Relaxed surfaces of LiCrO2 (R-3m)

Miller indices refer to the conventional cell with roughly a = 2.9 Å, c = 14.4 Å. A slab's termination, or an adsorbate's site, needn't be the most stable one. Unless it was free, the lattice is the bulk crystal's, which may come from another functional.

A (10-14) slab with H added as an adsorbate (8 Cr, 1 H, 8 Li and 16 O atoms, net moment 1 μB), relaxed in r2SCAN+U with the first 8 atoms held:
33
Lattice="0 5.7797 0 -5.8537 0 0 0 0 20.6073" pbc="T T F"
O -1.395 1.433 5.91
O -1.395 4.325 5.909
Li -2.888 0.024 5.985
O -4.549 1.431 6.032
Li -2.902 2.916 5.969
Cr -0.1 2.876 6.033
O -4.548 4.318 6.032
Cr -0.097 5.765 6.031
O -5.816 0.023 7.947
Li -1.545 1.443 7.97
Cr -4.44 1.474 8.016
O -5.823 2.912 7.953
Li -1.537 4.328 8.028
Cr -4.436 4.353 8.004
O -3.068 0.028 8.104
O -3.072 2.903 8.086
O -4.357 1.43 10.015
Li -0.127 2.98 10.047
O -4.372 4.32 10.017
O -1.64 4.344 10.032
Cr -2.968 2.89 10.106
Cr -2.998 5.742 10.055
Li -0.098 5.738 10.139
O -1.622 1.405 10.191
Li -4.63 1.611 11.951
Li -4.643 4.2 12.001
Cr -1.402 1.493 12.099
O -2.885 2.871 12.089
O -2.884 0.012 12.205
O -0.113 0.048 12.236
O -0.127 2.87 12.167
Cr -1.454 4.304 12.342
H -3.549 0.09 12.901

A (10-14) slab with H added as an adsorbate (8 Cr, 1 H, 8 Li and 16 O atoms, net moment 1 μB), relaxed in r2SCAN+U with the first 8 atoms held:
33
Lattice="0 5.7797 0 -5.8537 0 0 0 0 20.6073" pbc="T T F"
O -1.395 1.433 5.91
O -1.395 4.325 5.909
Li -2.888 0.024 5.985
O -4.549 1.431 6.032
Li -2.902 2.916 5.969
Cr -0.1 2.876 6.033
O -4.548 4.318 6.032
Cr -0.097 5.765 6.031
O -5.816 0.021 7.948
O -5.822 2.913 7.949
Li -1.539 1.44 8.023
Cr -4.437 1.475 8.004
Li -1.544 4.325 7.973
Cr -4.439 4.353 8.016
O -3.07 0.012 8.111
O -3.07 2.917 8.085
O -4.375 1.433 10.017
O -1.643 1.414 10.044
O -4.36 4.324 10.017
Cr -3.002 0.006 10.069
Li -0.106 0.059 10.128
Li -0.123 2.845 10.065
Cr -2.969 2.856 10.1
O -1.622 4.341 10.192
Li -4.655 1.606 11.996
Li -4.612 4.189 11.968
O -2.888 2.93 12.094
Cr -1.406 4.303 12.106
O -0.128 2.929 12.155
O -2.891 5.779 12.198
O -0.107 5.737 12.258
Cr -1.453 1.487 12.352
H -3.559 5.721 12.891

A (10-14) slab with H added as an adsorbate (8 Cr, 1 H, 8 Li and 16 O atoms, net moment 1 μB), relaxed in r2SCAN+U with the first 8 atoms held:
33
Lattice="0 5.7797 0 -5.8537 0 0 0 0 20.6073" pbc="T T F"
O -1.395 1.433 5.91
O -1.395 4.325 5.909
Li -2.888 0.024 5.985
O -4.549 1.431 6.032
Li -2.902 2.916 5.969
Cr -0.1 2.876 6.033
O -4.548 4.318 6.032
Cr -0.097 5.765 6.031
O -5.82 0.023 7.949
O -5.819 2.911 7.948
Li -1.564 1.445 7.951
Cr -4.435 1.471 8.018
Li -1.553 4.324 8.017
Cr -4.432 4.358 8.006
O -3.07 0.028 8.097
O -3.066 2.904 8.088
Li -0.131 5.74 9.934
O -4.376 1.437 10.025
O -4.386 4.322 10.026
Cr -2.981 2.896 10.084
Li -0.112 2.948 10.129
O -1.622 4.336 10.058
Cr -2.99 5.747 10.117
O -1.594 1.415 10.215
Li -4.494 1.537 12.034
O -2.935 0.062 12.114
Cr -1.569 1.537 12.128
O -2.963 2.89 12.075
Li -4.531 4.202 12.071
O -0.206 2.869 12.285
Cr -1.586 4.328 12.356
O -0.157 0.056 12.522
H -5.743 0.124 13.446

A (10-14) slab (8 Cr, 8 Li and 16 O atoms), relaxed in r2SCAN+U with the first 8 atoms held:
32
Lattice="0 5.7797 0 -5.8537 0 0 0 0 20.6073" pbc="T T F"
O -1.395 1.433 5.91
O -1.395 4.325 5.909
Li -2.888 0.024 5.985
O -4.549 1.431 6.032
Li -2.902 2.916 5.969
Cr -0.1 2.876 6.033
O -4.548 4.318 6.032
Cr -0.097 5.765 6.031
O -5.821 0.023 7.95
Li -1.545 1.441 7.988
Cr -4.435 1.471 8.009
O -5.822 2.913 7.952
Li -1.545 4.329 7.989
Cr -4.436 4.36 8.009
O -3.065 0.021 8.095
O -3.065 2.911 8.095
O -4.381 1.434 10.014
O -4.381 4.324 10.015
Li -0.048 0.017 10.121
Cr -3.01 2.874 10.1
Li -0.049 2.907 10.12
Cr -3.01 5.764 10.1
O -1.624 1.432 10.158
O -1.624 4.321 10.158
O -2.896 0.024 12.077
Li -4.555 1.445 12.132
Cr -1.494 1.468 12.078
O -2.895 2.913 12.077
Li -4.556 4.334 12.13
Cr -1.494 4.358 12.078
O -0.196 0.02 12.2
O -0.196 2.91 12.2
